Relaxed point defects in BaSr2O3 (P-3m1)

Each is one defect in a periodic cell, named by the atoms that it adds and removes. Nearby atoms may have rearranged, and its site needn't be the most stable one. Unless it was free, the lattice is the bulk crystal's, which may come from another functional.

One interstitial S atom (Ba9O27SSr18, charge -2), relaxed in r2SCAN:
55
Lattice="-11.1941 0 0 -5.5971 -9.6944 0 -5.5971 3.2315 9.1947" pbc="T T T"
Ba -11.177 -6.456 0.128
Ba -7.479 -6.457 0.13
Ba -9.328 -3.251 0.13
Ba -13.061 -3.236 0.054
Ba -5.599 -3.233 0.058
Ba -3.733 0.002 0.057
O -3.73 -2.157 1.689
O -11.123 -8.585 1.803
O -7.534 -8.593 1.802
O -12.997 -5.341 1.8
O -5.66 -5.342 1.8
O -11.206 -2.235 1.802
O -7.457 -2.238 1.804
O -9.33 -5.388 1.904
S -14.926 -8.619 2.014
Sr -14.927 -4.328 3.183
Sr -13.05 -1.074 3.185
Sr -5.608 -1.075 3.179
Sr -9.327 -7.55 3.253
Sr -16.959 -7.446 3.337
Sr -12.894 -7.446 3.335
Sr -11.203 -4.307 3.257
Sr -7.455 -4.311 3.255
Sr -9.33 -1.268 3.338
O -16.744 -3.206 4.64
O -13.109 -3.21 4.64
O -14.929 -0.058 4.639
O -14.925 -6.371 4.691
O -11.277 -0.053 4.687
O -7.38 -0.054 4.686
O -18.689 -6.448 4.763
O -11.163 -6.448 4.762
O -9.328 -3.271 4.762
Sr -9.328 1.069 6.044
Sr -9.329 -5.397 6.139
Sr -14.926 -2.16 6.15
Sr -11.258 -2.145 6.149
Sr -16.749 -5.345 6.15
Sr -13.103 -5.344 6.151
Sr -7.401 -2.143 6.154
Sr -13.076 1.008 6.15
Sr -5.583 1.007 6.152
O -18.29 -4.102 7.522
O -11.56 -4.102 7.523
O -9.331 -1.007 7.513
O -14.927 1.727 7.517
O -11.129 2.111 7.509
O -7.53 2.111 7.51
O -14.926 -4.318 7.624
O -16.794 -1.078 7.628
O -13.056 -1.078 7.626
O -20.523 -5.39 8.39
Ba -9.326 -3.165 9.148
Ba -12.997 3.186 9.157
Ba -5.659 3.187 9.152

One interstitial S atom (Ba9O27SSr18), loosely relaxed in r2SCAN:
55
Lattice="-11.1941 0 0 -5.5971 -9.6944 0 -5.5971 3.2315 9.1947" pbc="T T T"
Ba -9.26 -3.273 0.017
Ba -5.528 -3.275 0.04
Ba -7.395 -0.047 0.014
Ba -10.957 -6.608 0.143
Ba -14.802 -6.514 0.066
Ba -12.958 -3.323 0.059
O -8.736 -7.905 1.159
O -11.391 -8.704 1.747
S -7.366 -8.671 1.666
O -14.919 -8.644 1.714
O -12.997 -5.422 1.733
O -5.505 -5.383 1.716
O -11.17 -2.156 1.712
O -7.41 -2.189 1.662
O -3.688 -2.234 1.716
O -9.346 -5.187 1.752
Sr -7.426 -4.328 3.134
Sr -9.288 -1.101 3.125
Sr -5.563 -1.096 3.129
Sr -13.02 -7.578 3.18
Sr -14.878 -4.337 3.179
Sr -11.141 -4.325 3.18
Sr -16.58 -7.453 3.273
Sr -13.033 -1.303 3.27
Sr -9.394 -7.492 3.377
O -18.604 -6.446 4.602
O -16.756 -3.255 4.617
O -9.268 -3.235 4.647
O -14.914 -0.056 4.598
O -7.432 -0.055 4.647
O -11.109 -0.049 4.598
O -14.851 -6.475 4.674
O -11.189 -6.47 4.657
O -13.009 -3.289 4.674
Sr -12.997 1.035 6.029
Sr -16.758 -5.37 6.088
Sr -13.005 -5.418 6.079
Sr -9.233 -5.367 6.077
Sr -14.925 -2.194 6.085
Sr -11.08 -2.176 6.066
Sr -7.385 -2.201 6.111
Sr -9.256 0.981 6.066
Sr -5.566 0.979 6.075
O -14.876 -4.342 7.427
O -14.844 2.105 7.391
O -11.092 -4.34 7.532
O -13.016 -1.046 7.464
O -11.206 2.091 7.462
O -7.38 2.078 7.527
O -18.593 -4.338 7.566
O -16.733 -1.125 7.565
O -9.294 -1.101 7.559
Ba -12.89 -3.11 9.007
Ba -9.348 3.004 8.998
Ba -16.555 3.087 9.026

One interstitial S atom (Ba9O27SSr18, charge +2), loosely relaxed in r2SCAN:
55
Lattice="-11.1941 0 0 -5.5971 -9.6944 0 -5.5971 3.2315 9.1947" pbc="T T T"
Ba -16.753 -9.64 0.043
Ba -9.323 -9.59 0.122
O -11.327 -2.208 1.542
O -7.266 -2.184 1.535
O -3.713 -2.131 1.617
O -11.225 -8.544 1.699
O -7.437 -8.505 1.676
O -13.117 -5.48 1.681
O -5.55 -5.414 1.659
O -9.315 -5.205 1.699
O -9.607 0.525 2.51
Sr -9.277 -1.996 2.676
Sr -13.135 -1.105 3.033
Sr -9.346 -7.507 3.148
Sr -11.299 -4.451 3.124
Sr -7.365 -4.392 3.134
Sr -14.906 -4.297 3.113
Sr -5.592 -1.044 3.116
Sr -16.91 -7.307 3.163
Sr -13.05 -7.546 3.259
S -9.791 0.154 4.098
O -11.406 0.096 4.428
O -11.218 -6.456 4.613
O -7.461 -6.426 4.617
O -9.324 -3.367 4.609
O -13.031 -3.191 4.551
O -5.603 -3.216 4.554
O -14.865 0.065 4.578
O -7.236 0.093 4.648
O -14.92 -6.335 4.69
Sr -11.168 -2.17 5.979
Sr -14.929 -2.143 5.967
Sr -7.475 -2.042 5.951
Sr -9.318 -5.366 6.065
Sr -16.784 -5.268 6.109
Sr -13.027 -5.275 6.09
Sr -5.54 1.121 6.073
Sr -13.09 1.153 6.077
Sr -9.172 1.417 6.398
O -13.012 -1.055 7.391
O -9.335 -1.02 7.411
O -14.908 -4.256 7.529
O -11.166 -4.23 7.54
O -16.786 -1.081 7.463
O -18.681 -4.285 7.581
O -14.87 2.203 7.588
O -11.217 2.247 7.587
O -7.32 2.296 7.674
Ba -14.904 -0.103 8.925
Ba -9.312 -3.076 9.015
Ba -18.597 -6.449 9.175
Ba -16.795 -3.206 9.181
Ba -13.062 -3.179 9.161
Ba -18.637 -0.035 9.183
Ba -11.163 -0.01 9.16

One interstitial S atom (Ba9O27SSr18, charge +4), relaxed in r2SCAN:
55
Lattice="-11.1941 0 0 -5.5971 -9.6944 0 -5.5971 3.2315 9.1947" pbc="T T T"
Ba -14.931 -6.458 0.039
Ba -7.451 -6.42 0.009
Ba -13.067 -3.231 0.039
Ba -9.297 -3.244 0.01
Ba -7.441 -0.028 0.007
Ba -3.772 -0.036 0.006
Ba -11.194 -6.462 0.123
Ba -5.59 -3.242 0.072
O -6.958 -8.931 1.132
O -15.704 -8.918 1.558
O -11.311 -1.339 1.572
O -7.526 -2.121 1.734
O -11.203 -8.59 1.789
O -13.028 -5.405 1.802
O -9.356 -5.4 1.791
O -5.585 -5.443 1.772
O -3.681 -2.142 1.769
S -11.448 0.142 1.986
Sr -7.443 -4.282 3.142
Sr -5.613 -1.114 3.141
Sr -14.938 -4.304 3.16
Sr -12.943 -7.484 3.311
Sr -9.408 -7.502 3.274
Sr -11.187 -4.443 3.309
Sr -9.166 -1.173 3.401
Sr -16.736 -7.243 3.48
Sr -13.299 -1.278 3.471
O -7.473 -6.458 4.612
O -9.32 -3.245 4.616
O -14.94 -0.006 4.616
O -7.447 -0.008 4.616
O -11.165 -6.481 4.731
O -14.875 -6.44 4.662
O -13.056 -3.287 4.664
O -16.79 -3.239 4.694
O -11.08 -0.06 4.791
Sr -9.155 -5.302 6.01
Sr -5.586 0.877 6.008
Sr -13.19 -5.314 6.07
Sr -12.994 1.034 6.121
Sr -16.791 -5.323 6.211
Sr -14.985 -2.197 6.21
Sr -7.426 -2.181 6.188
Sr -11.169 -2.145 6.152
Sr -9.323 1.042 6.152
O -11.162 -4.171 7.512
O -14.702 2.018 7.496
O -7.576 2.055 7.512
O -18.676 -4.326 7.595
O -14.917 -4.32 7.605
O -16.791 -1.054 7.595
O -13.103 -1.093 7.641
O -11.206 2.181 7.637
O -9.266 -1.112 7.706
Ba -11.12 -6.514 8.206

One interstitial S atom (Ba9O27SSr18, charge +6), loosely relaxed in r2SCAN:
55
Lattice="-11.1941 0 0 -5.5971 -9.6944 0 -5.5971 3.2315 9.1947" pbc="T T T"
Ba -11.194 -6.465 0.089
O -5.598 -5.389 1.643
O -7.468 -2.155 1.646
O -3.73 -2.155 1.646
O -11.195 -8.626 1.719
O -13.066 -5.383 1.718
O -9.322 -5.384 1.717
O -15.579 -8.988 1.884
O -6.813 -8.989 1.885
O -11.197 -1.396 1.884
S -11.195 0.006 2.362
Sr -14.93 -4.308 3.088
Sr -7.46 -4.306 3.089
Sr -5.6 -1.087 3.086
Sr -12.963 -7.487 3.217
Sr -9.424 -7.488 3.217
Sr -11.194 -4.422 3.216
Sr -16.792 -7.002 3.336
Sr -13.522 -1.347 3.332
Sr -8.87 -1.345 3.33
O -11.196 0.004 3.854
O -14.889 -6.471 4.6
O -11.195 -6.465 4.612
O -7.5 -6.473 4.6
O -13.041 -3.259 4.601
O -9.35 -3.258 4.601
O -5.597 -3.238 4.589
O -7.45 0.026 4.601
O -3.745 0.025 4.6
Sr -13.161 -5.329 5.992
Sr -9.229 -5.33 5.991
Sr -5.596 0.956 5.993
Sr -11.195 -2.263 6.102
Sr -13.15 1.124 6.095
Sr -9.241 1.125 6.097
Sr -16.791 -5.298 6.163
Sr -15.001 -2.203 6.162
Sr -7.387 -2.204 6.159
O -11.193 -4.22 7.474
O -13.088 -1.098 7.516
O -9.303 -1.097 7.514
O -14.841 2.104 7.475
O -7.548 2.102 7.475
O -11.195 2.175 7.506
O -18.681 -4.327 7.562
O -14.903 -4.327 7.563
O -16.792 -1.053 7.562
Ba -11.194 -6.468 8.486
Ba -18.6 -6.477 9.138
Ba -14.983 -6.477 9.137
Ba -13.073 -3.186 9.14
Ba -9.316 -3.184 9.139
Ba -14.891 -0.043 9.136
Ba -7.501 -0.043 9.135
Ba -11.194 -0.004 9.171

One interstitial S atom (Ba9O27SSr18, charge -1, atomic moments summing to 0.7 μB), relaxed in r2SCAN:
55
Lattice="-11.1941 0 0 -5.5971 -9.6944 0 -5.5971 3.2315 9.1947" pbc="T T T"
Ba -9.259 -3.268 0.01
Ba -5.536 -3.273 0.034
Ba -7.4 -0.048 0.012
Ba -11.019 -6.57 0.103
Ba -14.824 -6.524 0.068
Ba -12.963 -3.303 0.063
O -8.995 -7.748 0.971
S -7.246 -8.74 1.726
O -14.86 -8.633 1.72
O -13.011 -5.415 1.746
O -5.48 -5.374 1.732
O -3.683 -2.26 1.732
O -11.15 -2.209 1.716
O -7.403 -2.192 1.666
O -11.448 -8.757 1.768
O -9.333 -5.104 1.767
Sr -7.418 -4.324 3.14
Sr -9.294 -1.099 3.135
Sr -5.565 -1.11 3.136
Sr -13.015 -7.582 3.183
Sr -14.875 -4.338 3.197
Sr -11.135 -4.329 3.184
Sr -16.577 -7.468 3.269
Sr -9.368 -7.514 3.255
Sr -13.014 -1.299 3.267
O -11.168 -6.481 4.648
O -18.595 -6.446 4.599
O -16.766 -3.248 4.62
O -14.913 -0.064 4.596
O -14.837 -6.495 4.682
O -12.986 -3.292 4.683
O -9.261 -3.23 4.661
O -11.073 -0.071 4.659
O -7.432 -0.063 4.661
Sr -12.998 1.035 6.014
Sr -16.753 -5.384 6.086
Sr -13.011 -5.418 6.093
Sr -9.237 -5.397 6.055
Sr -14.912 -2.191 6.083
Sr -11.085 -2.186 6.092
Sr -7.393 -2.198 6.111
Sr -9.25 0.992 6.094
Sr -5.545 0.998 6.057
O -14.9 -4.323 7.324
O -14.831 2.1 7.382
O -11.084 -4.359 7.535
O -13.009 -1.041 7.462
O -11.205 2.087 7.46
O -7.363 2.08 7.535
O -18.6 -4.345 7.557
O -16.733 -1.112 7.555
O -9.281 -1.109 7.585
Ba -16.561 3.092 9.039
Ba -12.921 -3.14 9.071
Ba -9.341 3.046 9.075

One interstitial S atom (Ba9O27SSr18, charge +1, atomic moments summing to 0.8 μB), loosely relaxed in r2SCAN:
55
Lattice="-11.1941 0 0 -5.5971 -9.6944 0 -5.5971 3.2315 9.1947" pbc="T T T"
Ba -11.297 -6.546 0.033
Ba -7.54 -6.457 0.007
Ba -9.291 -3.265 0.039
Ba -5.633 -3.17 0.008
S -14.205 -7.157 1.582
O -5.734 -5.307 1.604
O -3.69 -2.195 1.639
O -7.398 -8.622 1.651
O -9.372 -5.406 1.692
O -11.159 -2.162 1.655
O -7.462 -2.109 1.686
O -14.937 -8.705 1.799
O -11.069 -8.673 1.766
O -13.037 -5.429 1.763
Sr -9.208 -7.571 3.117
Sr -16.79 -7.474 3.12
Sr -14.945 -4.412 3.079
Sr -11.155 -4.32 3.148
Sr -7.45 -4.312 3.12
Sr -13.054 -1.085 3.068
Sr -5.508 -1.147 3.112
Sr -9.294 -1.142 3.172
Sr -12.61 -7.719 3.543
O -13.07 -3.241 4.545
O -11.197 0.02 4.548
O -18.607 -6.47 4.575
O -14.899 -6.469 4.649
O -16.762 -3.257 4.567
O -9.341 -3.216 4.616
O -7.392 -0.085 4.634
O -14.899 -0.012 4.622
O -11.035 -6.449 4.665
Sr -11.316 -2.092 5.87
Sr -9.269 -5.438 5.998
Sr -7.362 -2.148 5.991
Sr -9.332 1.115 6.034
Sr -16.777 -5.374 6.052
Sr -13.092 -5.378 6.052
Sr -14.915 -2.201 6.054
Sr -13.019 1.076 6.063
Sr -5.46 1 6.195
O -11.32 -4.394 7.391
O -18.711 -4.263 7.428
O -9.278 -0.879 7.384
O -14.957 -4.328 7.521
O -12.986 -1.114 7.473
O -7.382 2.117 7.544
O -11.214 2.211 7.527
O -16.747 -1.119 7.554
O -14.865 2.146 7.565
Ba -9.628 -3.009 8.446
Ba -11.194 -6.464 9.146
Ba -18.624 -6.396 9.182
Ba -18.65 -0.044 9.192
Ba -9.304 3.216 9.165

One interstitial S atom (Ba9O27SSr18, charge +3, atomic moments summing to 0.8 μB), loosely relaxed in r2SCAN:
55
Lattice="-11.1941 0 0 -5.5971 -9.6944 0 -5.5971 3.2315 9.1947" pbc="T T T"
Ba -16.753 -9.65 0.016
Ba -13.018 -3.26 0.024
Ba -9.315 -9.579 0.142
O -7.304 -2.184 1.538
O -5.562 -5.404 1.647
O -11.288 -2.178 1.579
O -3.713 -2.137 1.638
O -11.228 -8.557 1.69
O -7.423 -8.52 1.688
O -13.111 -5.461 1.684
O -9.314 -5.22 1.707
O -9.536 0.607 2.609
Sr -9.257 -1.932 2.731
Sr -13.139 -1.111 3.042
Sr -9.353 -7.502 3.142
Sr -16.964 -7.272 3.117
Sr -11.277 -4.423 3.129
Sr -7.376 -4.377 3.132
Sr -14.92 -4.299 3.111
Sr -5.596 -1.062 3.108
Sr -12.984 -7.484 3.205
S -9.704 0.296 4.137
O -11.26 0.058 4.363
O -5.603 -3.23 4.549
O -11.222 -6.461 4.612
O -7.466 -6.437 4.608
O -9.337 -3.321 4.621
O -13.038 -3.208 4.55
O -7.385 0.06 4.56
O -3.688 0.057 4.566
O -14.941 -6.467 4.668
Sr -11.192 -2.199 6.025
Sr -14.927 -2.145 5.966
Sr -7.462 -2.08 5.981
Sr -9.321 -5.371 6.063
Sr -16.794 -5.296 6.1
Sr -13.027 -5.291 6.096
Sr -13.104 1.144 6.071
Sr -5.566 1.098 6.052
Sr -9.179 1.403 6.509
O -16.799 -1.072 7.444
O -13.014 -1.049 7.387
O -9.324 -1.016 7.417
O -14.916 -4.285 7.508
O -11.175 -4.241 7.537
O -14.888 2.174 7.542
O -18.675 -4.274 7.557
O -11.233 2.242 7.583
O -7.304 2.284 7.668
Ba -14.91 -0.097 8.939
Ba -9.308 -3.073 9.022
Ba -18.607 -6.449 9.145
Ba -13.084 -3.182 9.143
Ba -16.788 -3.204 9.174
Ba -11.171 -0.012 9.171

One interstitial S atom (Ba9O27SSr18, charge +5, atomic moments summing to 0.9 μB), relaxed in r2SCAN:
55
Lattice="-11.1941 0 0 -5.5971 -9.6944 0 -5.5971 3.2315 9.1947" pbc="T T T"
Ba -7.462 -6.434 0.008
Ba -3.737 -6.432 0.007
Ba -9.298 -3.251 0.003
Ba -5.598 -3.236 0.044
Ba -1.897 -3.25 0.006
Ba -7.433 -0.022 0.002
Ba -3.76 -0.019 0.009
Ba -11.192 -6.467 0.124
O -6.843 -8.971 1.61
O -11.204 -1.414 1.648
O -15.569 -8.977 1.652
O -5.599 -5.423 1.735
O -7.495 -2.139 1.733
O -3.703 -2.141 1.735
O -11.198 -8.611 1.774
O -13.053 -5.395 1.773
O -9.337 -5.393 1.773
S -11.217 0.014 2.18
Sr -14.94 -4.303 3.144
Sr -7.449 -4.301 3.145
Sr -5.599 -1.099 3.144
Sr -12.967 -7.489 3.277
Sr -9.423 -7.491 3.271
Sr -11.195 -4.422 3.274
Sr -16.788 -7.148 3.414
Sr -13.399 -1.279 3.412
Sr -8.999 -1.271 3.405
O -14.9 -6.454 4.636
O -7.49 -6.461 4.631
O -13.06 -3.261 4.636
O -9.333 -3.26 4.633
O -14.946 0.011 4.634
O -11.186 -0.018 4.552
O -7.442 0.009 4.633
O -11.193 -6.466 4.687
O -16.791 -3.236 4.667
Sr -13.186 -5.316 6.025
Sr -9.2 -5.317 6.023
Sr -5.598 0.923 6.022
Sr -11.194 -2.187 6.129
Sr -13.077 1.084 6.125
Sr -9.307 1.083 6.124
Sr -16.794 -5.313 6.203
Sr -14.993 -2.196 6.203
Sr -7.4 -2.195 6.198
O -11.193 -4.175 7.494
O -14.794 2.073 7.494
O -7.59 2.076 7.495
O -18.684 -4.327 7.603
O -14.902 -4.328 7.601
O -13.091 -1.101 7.608
O -9.3 -1.099 7.61
O -16.793 -1.05 7.604
O -11.191 2.182 7.603
Ba -11.19 -6.476 8.351
